Relaxed point defects in Li4TaNb3O12 (R3)

Each is one defect in a periodic cell, named by the atoms that it adds and removes. Nearby atoms may have rearranged, and its site needn't be the most stable one. Unless it was free, the lattice is the bulk crystal's, which may come from another functional.

Sn in place of one Ta atom (Li16Nb12O48SnTa3, charge +1), loosely relaxed in r2SCAN:
80
Lattice="-10.2736 0 0 -5.1368 -8.8972 0 -5.1368 -2.9657 9.2416" pbc="T T T"
Li -2.681 -4.409 0.001
Li -15.37 -8.909 0.064
Li -7.671 -4.409 0.141
Sn -10.438 -5.755 0.618
Ta -5.136 -5.926 0.676
Ta -2.575 -1.479 0.675
Ta -7.663 -1.443 0.657
O -9.055 -7.235 0.898
O -11.749 -8.952 1.516
O -6.686 -9.061 1.565
O -14.747 -7.454 1.583
O -6.762 -5.695 1.598
O -4.156 -4.574 1.56
O -9.268 -4.448 1.573
O -12.193 -3.032 1.556
O -7.008 -2.955 1.578
O -9.308 -1.253 1.579
O -4.231 -1.225 1.585
O -12.084 -5.808 1.661
Li -5.138 -3.045 2.228
Li -12.865 -7.449 2.304
Li -7.596 -7.389 2.264
Li -10.275 -2.909 2.294
Nb -10.37 -9.02 3.049
Nb -15.402 -8.898 2.985
Nb -12.829 -4.488 2.975
Nb -7.783 -4.42 2.962
O -8.651 -8.649 3.775
O -3.597 -3.043 3.847
O -13.727 -8.707 3.89
O -11.265 -7.541 3.859
O -6.15 -7.545 3.865
O -8.418 -5.971 3.862
O -11.2 -4.258 3.899
O -6.054 -4.234 3.874
O -8.707 -3.065 3.93
O -10.94 -1.535 3.887
O -13.566 -5.964 3.956
O -5.932 -1.531 3.983
Li -5.206 -5.951 4.545
Li -7.698 -10.331 4.559
Li -10.3 -5.931 4.621
Li -7.803 -1.478 4.6
Nb -5.035 -3.06 5.235
Nb -12.868 -7.405 5.312
Nb -7.734 -7.385 5.268
Nb -10.283 -2.957 5.328
O -17.374 -8.974 6.117
O -9.332 -10.523 6.181
O -9.395 -7.226 6.193
O -11.856 -6.068 6.2
O -6.695 -6.067 6.169
O -14.67 -4.548 6.204
O -9.619 -4.519 6.191
O -6.781 -2.899 6.198
O -11.962 -2.778 6.202
O -14.42 -10.509 6.259
O -12.226 -8.969 6.287
O -14.509 -7.288 6.253
Li -15.528 -8.919 6.806
Li -10.276 -8.886 6.914
Li -7.746 -4.529 6.893
Li -12.783 -4.44 6.929
Nb -12.675 -10.579 7.491
Nb -18.018 -10.355 7.601
Nb -10.281 -5.952 7.622
Nb -15.383 -5.9 7.625
O -16.161 -7.447 8.444
O -8.337 -3.144 8.433
O -11.127 -10.232 8.521
O -16.35 -10.122 8.486
O -8.735 -9 8.492
O -10.975 -7.488 8.513
O -8.621 -5.753 8.525
O -13.724 -5.736 8.545
O -11.277 -4.563 8.492
O -6.112 -4.592 8.541
O -13.509 -3.021 8.512
O -13.752 -9.38 8.902
Li -15.363 -11.787 9.129

Sn in place of one Ta atom (Li16Nb12O48SnTa3, charge +3), loosely relaxed in r2SCAN:
80
Lattice="-10.2736 0 0 -5.1368 -8.8972 0 -5.1368 -2.9657 9.2416" pbc="T T T"
Li -5.144 -8.876 0.046
Li -7.652 -4.418 0.14
O -8.603 -7.435 0.464
Sn -10.49 -5.719 0.499
Ta -5.121 -5.947 0.694
Ta -7.719 -1.485 0.685
Ta -2.552 -1.512 0.754
O -11.763 -9.021 1.547
O -4.123 -4.562 1.544
O -6.686 -9.043 1.592
O -14.727 -7.465 1.593
O -6.75 -5.724 1.613
O -9.283 -4.607 1.581
O -12.161 -3.027 1.601
O -7.05 -3.004 1.587
O -9.345 -1.292 1.622
O -4.222 -1.206 1.628
O -12.031 -5.836 1.707
Li -5.171 -3.063 2.181
Li -12.838 -7.509 2.251
Li -10.23 -2.974 2.348
Li -7.492 -7.409 2.375
Nb -12.815 -4.522 2.95
Nb -15.401 -8.911 2.996
Nb -7.766 -4.476 2.978
Nb -10.384 -9.044 3.1
O -8.662 -8.68 3.828
O -11.27 -7.539 3.847
O -13.725 -8.697 3.918
O -6.149 -7.563 3.883
O -8.408 -6.026 3.867
O -11.229 -4.249 3.929
O -6.076 -4.25 3.911
O -8.751 -3.119 3.887
O -3.586 -3.06 3.869
O -10.935 -1.53 3.926
O -13.616 -5.955 3.976
O -5.956 -1.564 4.03
Li -7.857 -1.517 4.376
Li -7.679 -10.344 4.57
Li -10.28 -5.938 4.579
Li -5.272 -5.946 4.556
Nb -4.986 -3.068 5.213
Nb -7.728 -7.427 5.285
Nb -12.913 -7.311 5.258
Nb -10.288 -2.963 5.332
O -6.661 -6.088 6.142
O -14.359 -10.502 6.226
O -9.332 -10.547 6.229
O -17.371 -9.004 6.152
O -12.081 -8.909 6.225
O -11.837 -6.047 6.188
O -14.682 -4.557 6.221
O -9.596 -4.494 6.201
O -11.942 -2.784 6.248
O -14.459 -7.306 6.335
O -9.352 -7.197 6.252
O -6.794 -2.946 6.272
Li -15.498 -8.939 6.678
Li -7.732 -4.626 6.765
Li -10.156 -8.837 6.948
Li -12.801 -4.437 6.95
Nb -12.551 -10.397 7.253
Nb -18.017 -10.388 7.627
Nb -10.319 -5.924 7.606
Nb -15.442 -5.846 7.634
O -16.295 -7.377 8.435
O -11.153 -10.179 8.523
O -8.716 -9.014 8.508
O -10.914 -7.458 8.54
O -8.649 -5.514 8.519
O -11.365 -4.59 8.492
O -6.207 -4.515 8.522
O -13.529 -3.026 8.546
O -16.315 -10.175 8.556
O -13.808 -5.763 8.595
O -13.665 -11.561 8.794
O -13.757 -9.234 8.761
Li -7.91 -7.304 9.132
Li -10.458 -3.029 9.16

Sn in place of one Ta atom (Li16Nb12O48SnTa3, atomic moments summing to 0.8 μB), loosely relaxed in r2SCAN:
80
Lattice="-10.2736 0 0 -5.1368 -8.8972 0 -5.1368 -2.9657 9.2416" pbc="T T T"
Li -12.842 -4.442 0.014
Li -5.117 -0.022 0.017
Li -0.011 -0.008 0.005
Sn -10.26 -5.962 0.559
Ta -7.727 -1.461 0.642
Ta -5.139 -5.945 0.652
Ta -2.567 -1.491 0.665
O -7.074 -3.033 1.539
O -11.864 -9.049 1.565
O -6.715 -9.042 1.565
O -14.743 -7.471 1.558
O -9.56 -7.533 1.58
O -11.99 -5.755 1.587
O -6.787 -5.75 1.577
O -4.136 -4.6 1.557
O -9.262 -4.499 1.579
O -12.168 -3.019 1.561
O -9.373 -1.298 1.559
O -4.227 -1.324 1.556
Li -12.839 -7.415 2.298
Li -7.702 -7.426 2.266
Li -10.286 -2.947 2.26
Li -5.135 -2.95 2.307
Nb -10.24 -8.854 2.948
Nb -15.411 -8.896 2.979
Nb -12.83 -4.458 2.991
Nb -7.712 -4.455 3.003
O -5.802 -1.545 3.844
O -13.74 -8.715 3.874
O -8.593 -8.736 3.904
O -11.27 -7.544 3.885
O -6.133 -7.544 3.883
O -13.529 -5.983 3.896
O -8.404 -5.995 3.877
O -11.16 -4.281 3.879
O -6.025 -4.266 3.863
O -8.675 -3.092 3.915
O -3.561 -3.088 3.869
O -10.944 -1.549 3.874
Li -10.278 -5.937 4.588
Li -5.137 -5.922 4.601
Li -7.675 -1.471 4.571
Li -2.566 -1.497 4.586
Nb -12.846 -7.415 5.3
Nb -7.707 -7.427 5.296
Nb -10.268 -2.957 5.302
Nb -5.14 -2.949 5.262
O -14.427 -10.499 6.205
O -9.277 -10.505 6.189
O -17.294 -8.96 6.199
O -12.162 -8.959 6.184
O -14.52 -7.236 6.193
O -9.376 -7.242 6.2
O -11.851 -6.06 6.204
O -6.721 -6.056 6.185
O -14.752 -4.504 6.174
O -9.597 -4.507 6.198
O -11.953 -2.797 6.182
O -6.811 -2.773 6.182
Li -15.407 -8.888 6.872
Li -10.279 -8.901 6.878
Li -12.869 -4.455 6.866
Li -7.699 -4.444 6.887
Nb -17.983 -10.387 7.599
Nb -12.834 -10.392 7.608
Nb -15.421 -5.927 7.601
Nb -10.267 -5.93 7.61
O -16.308 -10.247 8.488
O -11.162 -10.196 8.508
O -13.803 -9 8.486
O -8.7 -9.037 8.518
O -16.116 -7.468 8.491
O -10.933 -7.486 8.507
O -13.745 -5.743 8.497
O -8.598 -5.74 8.508
O -11.278 -4.593 8.522
O -6.145 -4.575 8.506
O -13.526 -3.042 8.496
O -8.374 -3.033 8.502
Li -12.816 -7.394 9.212

Sn in place of one Ta atom (Li16Nb12O48SnTa3, charge +2, atomic moments summing to 0.9 μB), loosely relaxed in r2SCAN:
80
Lattice="-10.2736 0 0 -5.1368 -8.8972 0 -5.1368 -2.9657 9.2416" pbc="T T T"
Li -15.376 -8.911 0.075
Li -7.642 -4.332 0.146
Sn -10.525 -5.666 0.597
Ta -5.138 -5.94 0.683
Ta -2.568 -1.48 0.675
Ta -7.676 -1.445 0.664
O -8.877 -7.048 0.759
O -11.754 -8.972 1.536
O -12.2 -3.041 1.548
O -6.686 -9.063 1.573
O -14.75 -7.467 1.583
O -6.773 -5.72 1.599
O -4.166 -4.579 1.568
O -9.271 -4.483 1.557
O -7.025 -2.97 1.579
O -9.319 -1.268 1.589
O -4.233 -1.187 1.571
O -12.106 -5.84 1.697
Li -5.143 -3.035 2.196
Li -12.871 -7.481 2.319
Li -10.279 -2.923 2.308
Li -7.507 -7.427 2.356
Nb -15.396 -8.911 2.991
Nb -12.835 -4.518 2.987
Nb -7.759 -4.434 2.98
Nb -10.377 -9.04 3.076
O -8.645 -8.655 3.775
O -3.579 -3.027 3.841
O -13.721 -8.706 3.894
O -11.263 -7.556 3.871
O -6.146 -7.564 3.877
O -8.421 -5.992 3.854
O -11.203 -4.256 3.905
O -6.042 -4.257 3.867
O -8.706 -3.082 3.928
O -10.931 -1.545 3.902
O -13.572 -5.967 3.979
O -5.93 -1.563 3.997
Li -5.209 -5.968 4.545
Li -7.808 -1.48 4.549
Li -7.671 -10.32 4.551
Li -10.304 -5.942 4.609
Nb -4.978 -3.056 5.21
Nb -12.868 -7.425 5.331
Nb -7.738 -7.394 5.274
Nb -10.279 -2.973 5.332
O -17.375 -8.987 6.135
O -9.328 -10.542 6.217
O -9.394 -7.241 6.203
O -11.855 -6.076 6.2
O -6.694 -6.07 6.153
O -14.658 -4.549 6.195
O -9.62 -4.53 6.193
O -6.769 -2.972 6.174
O -11.941 -2.774 6.236
O -14.397 -10.521 6.273
O -12.208 -8.995 6.273
O -14.499 -7.303 6.283
Li -15.51 -8.928 6.749
Li -10.274 -8.888 6.919
Li -7.762 -4.588 6.9
Li -12.774 -4.447 6.932
Nb -12.622 -10.659 7.416
Nb -17.995 -10.352 7.618
Nb -10.297 -5.966 7.614
Nb -15.384 -5.869 7.599
O -16.23 -7.401 8.417
O -11.147 -10.231 8.52
O -16.299 -10.113 8.545
O -8.724 -9.011 8.51
O -10.971 -7.499 8.521
O -8.635 -5.724 8.52
O -11.304 -4.589 8.493
O -6.128 -4.568 8.523
O -8.369 -3.103 8.46
O -13.495 -3.008 8.529
O -13.748 -5.731 8.553
O -13.741 -9.302 8.84
Li -10.28 -2.998 9.059
Li -7.869 -7.336 9.22

Mo in place of one Nb atom (Li16MoNb11O48Ta4, charge -1, atomic moments summing to 1.9 μB), loosely relaxed in r2SCAN:
80
Lattice="-10.2736 0 0 -5.1368 -8.8972 0 -5.1368 -2.9657 9.2416" pbc="T T T"
Ta -10.28 -5.913 0.605
Ta -5.13 -5.927 0.66
Ta -7.711 -1.487 0.654
Ta -2.566 -1.474 0.66
O -11.852 -9.042 1.577
O -6.716 -9.031 1.57
O -14.74 -7.467 1.556
O -9.602 -7.445 1.55
O -6.785 -5.754 1.573
O -11.928 -5.742 1.561
O -9.268 -4.591 1.566
O -4.157 -4.583 1.572
O -12.194 -3.011 1.583
O -7.015 -3.01 1.57
O -9.364 -1.307 1.569
O -4.23 -1.306 1.574
Li -12.838 -7.409 2.269
Li -7.726 -7.411 2.264
Li -10.281 -2.976 2.258
Li -5.135 -2.957 2.26
Nb -15.406 -8.895 2.984
Nb -10.279 -8.876 2.955
Nb -12.838 -4.457 2.977
Nb -7.708 -4.437 2.958
O -13.734 -8.73 3.877
O -8.587 -8.71 3.867
O -11.274 -7.506 3.876
O -6.108 -7.538 3.891
O -13.539 -6 3.868
O -8.368 -5.988 3.889
O -11.161 -4.271 3.872
O -6.045 -4.23 3.896
O -8.692 -3.091 3.884
O -3.561 -3.15 3.937
O -10.96 -1.538 3.88
O -5.786 -1.463 3.926
Li -12.823 -10.375 4.616
Li -10.265 -5.923 4.583
Li -5.141 -5.905 4.605
Li -2.595 -1.487 4.571
Mo -5.172 -2.944 5.212
Nb -12.829 -7.403 5.286
Nb -7.72 -7.418 5.281
Nb -10.27 -2.965 5.295
O -9.258 -10.572 6.221
O -14.419 -10.505 6.19
O -17.301 -8.97 6.184
O -12.162 -8.939 6.193
O -14.505 -7.239 6.193
O -9.39 -7.248 6.196
O -6.732 -6.088 6.214
O -11.853 -6.042 6.202
O -9.585 -4.515 6.19
O -11.926 -2.807 6.207
O -6.805 -2.776 6.214
O -14.778 -4.515 6.278
Li -15.417 -8.883 6.916
Li -10.283 -8.929 6.863
Li -7.683 -4.458 6.892
Li -12.874 -4.426 6.89
Nb -18.013 -10.375 7.575
Nb -12.811 -10.422 7.581
Nb -15.365 -5.865 7.556
Nb -10.271 -5.931 7.615
O -16.314 -10.193 8.506
O -11.156 -10.188 8.508
O -13.83 -9.053 8.503
O -8.711 -9.02 8.514
O -16.058 -7.477 8.509
O -10.948 -7.477 8.514
O -13.703 -5.751 8.534
O -8.606 -5.753 8.52
O -11.255 -4.581 8.529
O -6.157 -4.598 8.549
O -13.485 -3.033 8.537
O -8.391 -3.044 8.518
Li -15.418 -11.84 9.232
Li -17.933 -7.406 9.225
Li -12.855 -7.433 9.228
Li -15.401 -2.972 9.233

Mo in place of one Nb atom (Li16MoNb11O48Ta4, charge -3, atomic moments summing to 3.7 μB), loosely relaxed in r2SCAN:
80
Lattice="-10.2736 0 0 -5.1368 -8.8972 0 -5.1368 -2.9657 9.2416" pbc="T T T"
Li -15.4 -8.897 0.011
Ta -10.307 -5.935 0.622
Ta -5.18 -5.876 0.607
Ta -7.653 -1.483 0.577
Ta -2.606 -1.537 0.608
O -11.859 -9.028 1.61
O -6.719 -9.042 1.552
O -14.744 -7.443 1.557
O -9.579 -7.441 1.579
O -11.936 -5.769 1.585
O -6.818 -5.763 1.592
O -9.302 -4.602 1.587
O -4.142 -4.594 1.6
O -12.15 -3.019 1.594
O -7.031 -3.003 1.601
O -9.362 -1.294 1.555
O -4.227 -1.298 1.586
Li -12.881 -7.43 2.244
Li -10.258 -2.944 2.227
Li -7.69 -7.445 2.256
Li -5.146 -2.962 2.251
Nb -15.411 -8.899 2.892
Nb -10.297 -8.866 2.935
Nb -7.719 -4.439 2.936
Nb -12.846 -4.434 2.957
O -13.741 -8.725 3.869
O -8.595 -8.732 3.888
O -11.252 -7.517 3.896
O -6.113 -7.537 3.863
O -13.517 -5.975 3.908
O -8.378 -5.959 3.93
O -11.167 -4.282 3.893
O -6.031 -4.282 3.891
O -8.697 -3.083 3.893
O -3.551 -3.093 3.893
O -10.963 -1.518 3.876
O -5.783 -1.516 3.927
Li -12.848 -10.358 4.567
Li -10.271 -5.928 4.586
Li -5.163 -5.946 4.578
Li -2.565 -1.482 4.593
Nb -7.721 -7.443 5.234
Nb -12.873 -7.416 5.269
Nb -5.184 -2.978 5.261
Nb -10.275 -2.949 5.263
O -14.413 -10.484 6.21
O -9.301 -10.53 6.248
O -17.268 -8.981 6.207
O -12.152 -8.973 6.19
O -14.532 -7.258 6.208
O -9.327 -7.252 6.218
O -11.887 -6.124 6.238
O -6.702 -6.081 6.228
O -14.698 -4.511 6.212
O -9.629 -4.447 6.226
O -11.958 -2.791 6.188
O -6.833 -2.819 6.209
Li -15.429 -8.899 6.893
Li -10.287 -8.882 6.907
Li -12.805 -4.457 6.934
Li -7.747 -4.503 6.925
Mo -10.275 -5.934 7.483
Nb -17.999 -10.352 7.557
Nb -12.85 -10.369 7.588
Nb -15.424 -5.894 7.556
O -16.293 -10.197 8.532
O -11.173 -10.204 8.516
O -13.831 -9.02 8.525
O -8.698 -9.017 8.528
O -16.059 -7.47 8.544
O -13.744 -5.757 8.543
O -6.121 -4.558 8.522
O -13.505 -2.998 8.548
O -8.376 -3.005 8.533
O -10.937 -7.506 8.59
O -8.551 -5.711 8.561
O -11.316 -4.546 8.561
Li -12.825 -7.389 9.219
Li -7.724 -7.389 9.18
Li -10.289 -2.992 9.196

Mo in place of one Nb atom (Li16MoNb11O48Ta4, charge -2, atomic moments summing to 2.8 μB), loosely relaxed in r2SCAN:
80
Lattice="-10.2736 0 0 -5.1368 -8.8972 0 -5.1368 -2.9657 9.2416" pbc="T T T"
Ta -10.276 -5.938 0.569
Ta -7.721 -1.487 0.641
Ta -5.128 -5.929 0.661
Ta -2.563 -1.471 0.656
O -11.856 -9.05 1.585
O -6.718 -9.031 1.574
O -14.736 -7.466 1.564
O -9.597 -7.452 1.56
O -6.787 -5.758 1.574
O -11.925 -5.747 1.555
O -9.282 -4.598 1.556
O -4.169 -4.574 1.576
O -12.182 -3.012 1.573
O -7.017 -3.008 1.568
O -9.369 -1.306 1.568
O -4.225 -1.316 1.575
Li -12.831 -7.401 2.263
Li -7.728 -7.409 2.261
Li -10.275 -2.988 2.255
Li -5.139 -2.967 2.267
Nb -10.279 -8.878 2.944
Nb -7.718 -4.44 2.944
Nb -15.403 -8.898 2.988
Nb -12.824 -4.459 2.964
O -13.732 -8.737 3.88
O -8.584 -8.718 3.876
O -11.277 -7.51 3.881
O -6.103 -7.537 3.89
O -13.538 -5.999 3.87
O -8.379 -6.004 3.886
O -11.142 -4.271 3.879
O -6.096 -4.261 3.906
O -8.698 -3.077 3.879
O -3.518 -3.148 3.917
O -10.968 -1.535 3.88
O -5.76 -1.473 3.926
Li -10.265 -5.925 4.575
Li -5.143 -5.901 4.596
Li -7.668 -1.496 4.628
Li -2.595 -1.489 4.592
Mo -5.138 -2.964 5.166
Nb -12.827 -7.398 5.288
Nb -7.731 -7.417 5.271
Nb -10.264 -2.973 5.291
O -14.429 -10.495 6.188
O -17.282 -8.952 6.187
O -12.161 -8.923 6.199
O -9.396 -7.253 6.201
O -14.509 -7.244 6.19
O -6.738 -6.085 6.214
O -11.856 -6.033 6.205
O -9.574 -4.518 6.194
O -11.909 -2.811 6.216
O -9.238 -10.536 6.27
O -14.78 -4.516 6.267
O -6.829 -2.74 6.256
Li -15.408 -8.893 6.929
Li -10.289 -8.935 6.889
Li -12.878 -4.415 6.891
Li -7.668 -4.444 6.877
Nb -18.051 -10.357 7.542
Nb -15.37 -5.871 7.542
Nb -12.803 -10.455 7.56
Nb -10.268 -5.932 7.618
O -16.31 -10.19 8.51
O -11.166 -10.174 8.533
O -13.841 -9.039 8.495
O -8.712 -8.992 8.539
O -16.071 -7.462 8.513
O -10.956 -7.467 8.52
O -13.705 -5.75 8.533
O -8.605 -5.761 8.523
O -11.248 -4.581 8.533
O -6.158 -4.59 8.543
O -8.406 -3.05 8.537
O -13.478 -3.037 8.54
Li -15.429 -11.83 9.225
Li -17.93 -7.414 9.239
Li -12.872 -7.448 9.221
Li -5.126 -2.963 9.217

Mo in place of one Nb atom (Li16MoNb11O48Ta4, atomic moments summing to 0.9 μB), loosely relaxed in r2SCAN:
80
Lattice="-10.2736 0 0 -5.1368 -8.8972 0 -5.1368 -2.9657 9.2416" pbc="T T T"
Li -10.275 -8.881 0.001
Li -7.702 -4.424 0.029
Ta -10.299 -5.914 0.66
Ta -5.128 -5.927 0.658
Ta -7.706 -1.479 0.662
Ta -2.562 -1.472 0.658
O -11.84 -9.05 1.591
O -6.71 -9.03 1.56
O -14.74 -7.462 1.555
O -9.601 -7.445 1.562
O -11.946 -5.74 1.576
O -6.788 -5.748 1.57
O -9.283 -4.585 1.581
O -4.151 -4.583 1.571
O -12.188 -3.005 1.574
O -7.023 -3.017 1.57
O -9.361 -1.303 1.568
O -4.223 -1.29 1.558
Li -12.843 -7.426 2.276
Li -7.71 -7.41 2.28
Li -10.279 -2.964 2.273
Li -5.136 -2.956 2.268
Nb -15.408 -8.893 2.979
Nb -10.263 -8.885 2.972
Nb -12.851 -4.443 2.988
Nb -7.696 -4.444 2.968
O -13.73 -8.714 3.871
O -8.579 -8.71 3.868
O -11.262 -7.531 3.881
O -6.113 -7.539 3.888
O -13.521 -5.985 3.888
O -8.373 -5.991 3.886
O -11.177 -4.258 3.88
O -6.036 -4.257 3.907
O -8.678 -3.092 3.892
O -3.605 -3.121 3.924
O -10.947 -1.537 3.883
O -5.75 -1.506 3.944
Li -12.821 -10.357 4.564
Li -10.267 -5.923 4.591
Li -5.14 -5.93 4.607
Li -2.579 -1.487 4.597
Nb -12.832 -7.408 5.291
Nb -7.716 -7.407 5.285
Nb -10.258 -2.963 5.296
Mo -5.179 -2.986 5.261
O -9.26 -10.594 6.225
O -14.387 -10.509 6.201
O -17.311 -8.965 6.187
O -12.161 -8.97 6.181
O -14.501 -7.238 6.197
O -9.381 -7.245 6.198
O -11.846 -6.056 6.2
O -6.711 -6.071 6.205
O -14.73 -4.49 6.213
O -9.588 -4.513 6.187
O -11.915 -2.785 6.209
O -6.72 -2.798 6.166
Li -15.439 -8.887 6.893
Li -10.264 -8.939 6.856
Li -7.707 -4.474 6.917
Li -12.844 -4.427 6.905
Nb -17.996 -10.375 7.592
Nb -12.849 -10.338 7.625
Nb -15.382 -5.894 7.581
Nb -10.273 -5.935 7.618
O -16.3 -10.168 8.515
O -11.161 -10.186 8.496
O -13.82 -9.016 8.539
O -8.717 -9.021 8.504
O -16.047 -7.461 8.516
O -10.951 -7.47 8.521
O -13.716 -5.737 8.521
O -8.595 -5.737 8.507
O -11.261 -4.581 8.523
O -6.14 -4.579 8.509
O -13.477 -3.029 8.541
O -8.354 -3.027 8.483
Li -20.533 -11.858 9.236
Li -17.963 -7.399 9.232

Mo in place of one Nb atom (Li44MoNb32O132Ta11, charge +1), relaxed in r2SCAN:
220
Lattice="10.2736 -8.8972 0 -10.2736 -2.9657 9.2416 -2.5684 -10.38 -9.2416" pbc="T T T"
Li -2.566 -10.381 -9.236
Ta -0.003 -11.857 -8.58
O 6.166 -19.434 -7.652
O 6.045 -16.141 -7.674
O 3.56 -14.967 -7.676
O 0.658 -13.385 -7.678
O -1.665 -11.637 -7.654
O -1.93 -8.976 -7.652
Li 5.12 -17.808 -6.995
Li 2.564 -13.345 -6.965
Nb -0.001 -14.833 -6.269
Nb 5.145 -14.823 -6.265
Mo -2.568 -10.386 -6.269
O 4.258 -19.083 -5.387
O 1.58 -17.918 -5.359
O -0.683 -16.362 -5.358
O 4.484 -16.384 -5.371
O 6.815 -14.652 -5.366
O 1.666 -14.645 -5.366
O -1.012 -13.462 -5.384
O 4.147 -13.479 -5.359
O 1.889 -11.924 -5.368
O -3.226 -11.825 -5.418
O -0.992 -10.233 -5.419
O -3.484 -9.094 -5.418
O 1.548 -9.04 -5.371
O -0.677 -7.495 -5.387
Li 2.57 -16.305 -4.656
Li -5.16 -11.851 -4.642
Li 0.014 -11.894 -4.646
Li 5.137 -11.86 -4.646
Li -2.546 -7.396 -4.644
Nb -0.002 -17.796 -3.946
Nb -2.542 -13.392 -3.934
Nb 2.572 -13.349 -3.944
Nb 7.705 -13.338 -3.945
Nb -5.188 -8.899 -3.936
Nb 0.025 -8.853 -3.935
O 3.246 -14.897 -3.053
O -4.233 -13.155 -3.082
O 0.893 -13.168 -3.057
O -6.713 -11.986 -3.056
O -1.577 -11.982 -3.08
O -4.452 -10.445 -3.087
O 0.663 -10.438 -3.082
O -1.68 -8.721 -3.085
O 3.455 -8.709 -3.054
O -4.138 -7.554 -3.082
O -1.889 -5.989 -3.058
O 0.673 -19.331 -3.043
O -1.672 -17.612 -3.038
O 3.452 -17.633 -3.037
O -4.132 -16.435 -3.048
O 0.996 -16.439 -3.045
O -1.868 -14.89 -3.034
O 6.033 -13.164 -3.048
O 3.559 -11.991 -3.045
O 8.696 -11.985 -3.045
O 5.812 -10.433 -3.045
O 0.981 -7.519 -3.037
Li -5.132 -14.825 -2.354
Li 5.138 -14.834 -2.354
Li -2.57 -10.379 -2.365
Li 2.561 -10.377 -2.355
Li 0.013 -14.831 -2.333
Li -7.718 -10.393 -2.335
Li 7.703 -10.374 -2.343
Li -0.007 -5.913 -2.337
Nb 0 -20.763 -1.63
Nb -2.574 -16.335 -1.611
Nb 2.556 -16.3 -1.614
Nb -5.132 -11.863 -1.641
Nb -0.005 -11.861 -1.64
Nb 5.14 -11.862 -1.627
Nb -2.569 -7.419 -1.642
Nb 2.589 -7.409 -1.616
Nb -0.001 -2.964 -1.631
O -1.007 -19.423 -0.716
O -3.243 -17.869 -0.715
O 1.899 -17.854 -0.731
O -6.032 -16.116 -0.732
O -0.898 -16.122 -0.727
O -8.714 -14.958 -0.721
O -3.57 -14.964 -0.733
O 1.562 -14.951 -0.727
O -10.947 -13.408 -0.729
O -5.796 -13.409 -0.743
O -0.67 -13.407 -0.738
O 4.47 -13.408 -0.734
O -8.6 -11.669 -0.735
O -3.46 -11.667 -0.747
O 1.667 -11.661 -0.745
O 6.813 -11.664 -0.723
O -6.136 -10.514 -0.741
O -1.007 -10.51 -0.745
O 4.135 -10.512 -0.732
O 9.273 -10.507 -0.728
O -3.237 -8.965 -0.747
O 1.902 -8.957 -0.738
O 7.049 -8.953 -0.718
O -6.033 -7.221 -0.738
O -0.898 -7.224 -0.744
O 4.252 -7.222 -0.728
O -3.575 -6.072 -0.745
O 1.568 -6.064 -0.731
O -0.668 -4.511 -0.735
O 1.663 -2.765 -0.72
Li -5.142 -17.793 0.02
Li -0.002 -17.799 0.017
Li -7.701 -13.342 0.009
Li -2.571 -13.343 0.012
Li 2.568 -13.336 0.014
Li -5.135 -8.896 0.012
Li 0 -8.896 0.011
Li 5.145 -8.898 0.017
Li -2.568 -4.452 0.008
Li 2.567 -4.443 0.013
Ta -2.571 -19.293 0.669
Ta -5.136 -14.827 0.659
Ta -0.009 -14.823 0.669
Ta -7.698 -10.379 0.659
Ta -2.569 -10.379 0.657
Ta 2.567 -10.379 0.659
Ta 7.713 -10.381 0.662
Ta -5.138 -5.932 0.659
Ta -0.002 -5.937 0.657
Ta 5.14 -5.924 0.664
O -1.583 -17.949 1.564
O -4.468 -16.361 1.559
O 0.662 -16.358 1.561
O -6.799 -14.642 1.556
O -1.666 -14.644 1.56
O 3.478 -14.642 1.555
O -9.293 -13.479 1.564
O -4.15 -13.485 1.559
O 0.985 -13.484 1.562
O -7.04 -11.911 1.558
O -1.905 -11.911 1.554
O 3.233 -11.908 1.555
O -9.361 -10.192 1.552
O -4.227 -10.191 1.554
O 0.91 -10.192 1.556
O 6.058 -10.189 1.563
O -6.714 -9.036 1.559
O -1.578 -9.038 1.554
O 3.562 -9.036 1.56
O -4.469 -7.459 1.557
O 0.667 -7.462 1.557
O 5.803 -7.458 1.557
O -1.658 -5.743 1.557
O 3.477 -5.742 1.563
O -4.142 -4.587 1.555
O 0.99 -4.592 1.552
O -1.889 -3.008 1.562
Li -10.271 -11.845 2.244
Li 0.013 -2.976 2.25
Li -2.568 -16.314 2.278
Li -5.138 -11.859 2.276
Li -0.004 -11.858 2.276
Li 5.135 -11.859 2.272
Li -7.705 -7.412 2.278
Li -2.568 -7.413 2.275
Li 2.565 -7.414 2.278
Nb -7.701 -13.354 2.973
Nb -2.571 -13.342 2.981
Nb 2.567 -13.345 2.979
Nb -10.269 -8.894 2.975
Nb -5.134 -8.896 2.978
Nb -0.001 -8.898 2.977
Nb 5.131 -8.897 2.974
Nb -2.576 -4.448 2.972
O -0.991 -16.444 3.879
O -3.248 -14.885 3.877
O -6.041 -13.164 3.882
O -0.899 -13.164 3.877
O -3.564 -11.989 3.882
O 1.577 -11.989 3.88
O -5.813 -10.436 3.877
O -0.678 -10.433 3.878
O 4.462 -10.43 3.879
O -8.604 -8.722 3.881
O -3.465 -8.712 3.881
O 1.671 -8.711 3.878
O -6.129 -7.543 3.881
O -0.993 -7.54 3.877
O -8.382 -5.988 3.878
O -3.241 -5.98 3.883
O -6.031 -4.266 3.874
O -0.894 -4.235 3.868
O -3.559 -3.087 3.874
Li 0.002 -14.827 4.592
Li -7.7 -10.384 4.585
Li -2.568 -10.377 4.594
Li 2.567 -10.376 4.593
Li -5.135 -5.93 4.594
Li -0.006 -5.93 4.587
Nb -5.137 -11.859 5.298
Nb -0.002 -11.862 5.295
Nb -7.703 -7.411 5.296
Nb -2.566 -7.415 5.297
Nb -5.142 -2.969 5.295
O 0.677 -13.401 6.194
O -1.674 -11.678 6.196
O -4.146 -10.506 6.201
O 0.992 -10.507 6.197
O -7.029 -8.955 6.196
O -1.887 -8.95 6.199
O -9.376 -7.228 6.195
O -4.237 -7.227 6.198
O -6.713 -6.056 6.199
O -4.459 -4.503 6.196
O -6.811 -2.785 6.196
Li -5.135 -8.89 6.896
Li 0.001 -8.902 6.9
Li -7.709 -4.447 6.899
Nb -2.567 -10.377 7.612
Nb -5.137 -5.928 7.615
O -0.894 -10.193 8.516
O -3.57 -9.026 8.516
O -5.804 -7.474 8.513
